Relaxed structures: KNa2NiO2

In KNa2NiO2, a fraction x of the Na atoms was replaced by Li. Every composition used one cell of 12 atoms with 4 of these sites, and the atoms and the lattice relaxed.

KNa2NiO2 (I4/mmm), spin-polarized, relaxed in PBEsol (our DFT code):
{"group": "I4/mmm", "cell": {"a": 4.63, "c": 9.011}, "sites": [["K", "2a", 0, 0, 0], ["Na", "4d", 0, 0.5, 0.25], ["Ni", "2b", 0, 0, 0.5], ["O", "4e", 0, 0, 0.3063]]}

KNa2NiO2 (started in I4/mmm), spin-polarized, relaxed in r2SCAN (VASP):
{"group": "Fmmm", "cell": {"a": 6.501, "b": 6.51, "c": 9.109}, "sites": [["K", "4a", 0, 0, 0], ["Na", "8f", 0.25, 0.25, 0.25], ["Ni", "4b", 0, 0, 0.5], ["O", "8i", 0, 0, 0.3074]]}

K2Na3LiNi2O4 (C222), spin-polarized, relaxed in r2SCAN (VASP):
{"group": "C222", "cell": {"a": 6.296, "b": 9.199, "c": 6.307}, "sites": [["K", "4k", 0.25, 0.25, 0.761], ["Li", "2b", 0, 0.5, 0], ["Na", "2a", 0, 0, 0], ["Na", "2c", 0, 0.5, 0.5], ["Na", "2d", 0, 0, 0.5], ["Ni", "4k", 0.25, 0.25, 0.2463], ["O", "8l", 0.2344, 0.4405, 0.235]]}

K2Na3LiNi2O4 (C222), spin-polarized, relaxed in HSE06 (our DFT code):
{"group": "C222", "cell": {"a": 6.325, "b": 9.456, "c": 6.275}, "sites": [["K", "4k", 0.25, 0.25, 0.7639], ["Li", "2b", 0, 0.5, 0], ["Na", "2a", 0, 0, 0], ["Na", "2c", 0, 0.5, 0.5], ["Na", "2d", 0, 0, 0.5], ["Ni", "4k", 0.25, 0.25, 0.2494], ["O", "8l", 0.2347, 0.4356, 0.2344]]}

K2Na3LiNi2O4 (C222), spin-polarized, relaxed in HISS (our DFT code):
{"group": "C222", "cell": {"a": 6.262, "b": 9.491, "c": 6.231}, "sites": [["K", "4k", 0.25, 0.25, 0.7644], ["Li", "2b", 0, 0.5, 0], ["Na", "2a", 0, 0, 0], ["Na", "2c", 0, 0.5, 0.5], ["Na", "2d", 0, 0, 0.5], ["Ni", "4k", 0.25, 0.25, 0.2497], ["O", "8l", 0.2352, 0.4346, 0.2349]]}

KNaLiNiO2 (started in I-4m2), spin-polarized, relaxed in r2SCAN (VASP):
{"group": "F222", "cell": {"a": 6.166, "b": 6.168, "c": 9.211}, "sites": [["K", "4a", 0, 0, 0], ["Li", "4c", 0.25, 0.25, 0.25], ["Na", "4d", 0.25, 0.25, 0.75], ["Ni", "4b", 0, 0, 0.5], ["O", "8g", 0, 0, 0.3091]]}

K2NaLi3Ni2O4 (C222), spin-polarized, unstable to distortion according to a learned potential, relaxed in r2SCAN (VASP):
{"group": "C222", "cell": {"a": 5.92, "b": 9.288, "c": 5.919}, "sites": [["K", "4k", 0.25, 0.25, 0.7439], ["Li", "2a", 0, 0, 0], ["Li", "2c", 0, 0.5, 0.5], ["Li", "2d", 0, 0, 0.5], ["Na", "2b", 0, 0.5, 0], ["Ni", "4k", 0.25, 0.25, 0.2539], ["O", "8l", 0.2351, 0.0605, 0.2636]]}

K2NaLi3Ni2O4 (C222), spin-polarized, unstable to distortion according to a learned potential, relaxed in HSE06 (our DFT code):
{"group": "C222", "cell": {"a": 5.938, "b": 9.507, "c": 5.899}, "sites": [["K", "4k", 0.25, 0.25, 0.7382], ["Li", "2a", 0, 0, 0], ["Li", "2c", 0, 0.5, 0.5], ["Li", "2d", 0, 0, 0.5], ["Na", "2b", 0, 0.5, 0], ["Ni", "4k", 0.25, 0.25, 0.2485], ["O", "8l", 0.2357, 0.0647, 0.2648]]}

K2NaLi3Ni2O4 (C222), spin-polarized, unstable to distortion according to a learned potential, relaxed in HISS (our DFT code):
{"group": "C222", "cell": {"a": 5.878, "b": 9.552, "c": 5.855}, "sites": [["K", "4k", 0.25, 0.25, 0.7376], ["Li", "2a", 0, 0, 0], ["Li", "2c", 0, 0.5, 0.5], ["Li", "2d", 0, 0, 0.5], ["Na", "2b", 0, 0.5, 0], ["Ni", "4k", 0.25, 0.25, 0.248], ["O", "8l", 0.236, 0.0658, 0.2645]]}

KLi2NiO2 (I4/mmm), spin-polarized, relaxed in PBEsol (our DFT code):
{"group": "I4/mmm", "cell": {"a": 4.067, "c": 9.144}, "sites": [["K", "2a", 0, 0, 0], ["Li", "4d", 0, 0.5, 0.25], ["Ni", "2b", 0, 0, 0.5], ["O", "4e", 0, 0, 0.3079]]}

KLi2NiO2 (started in I4/mmm), spin-polarized, relaxed in r2SCAN (VASP):
{"group": "Fmmm", "cell": {"a": 5.732, "b": 5.737, "c": 9.254}, "sites": [["K", "4a", 0, 0, 0], ["Li", "8f", 0.25, 0.25, 0.25], ["Ni", "4b", 0, 0, 0.5], ["O", "8i", 0, 0, 0.309]]}
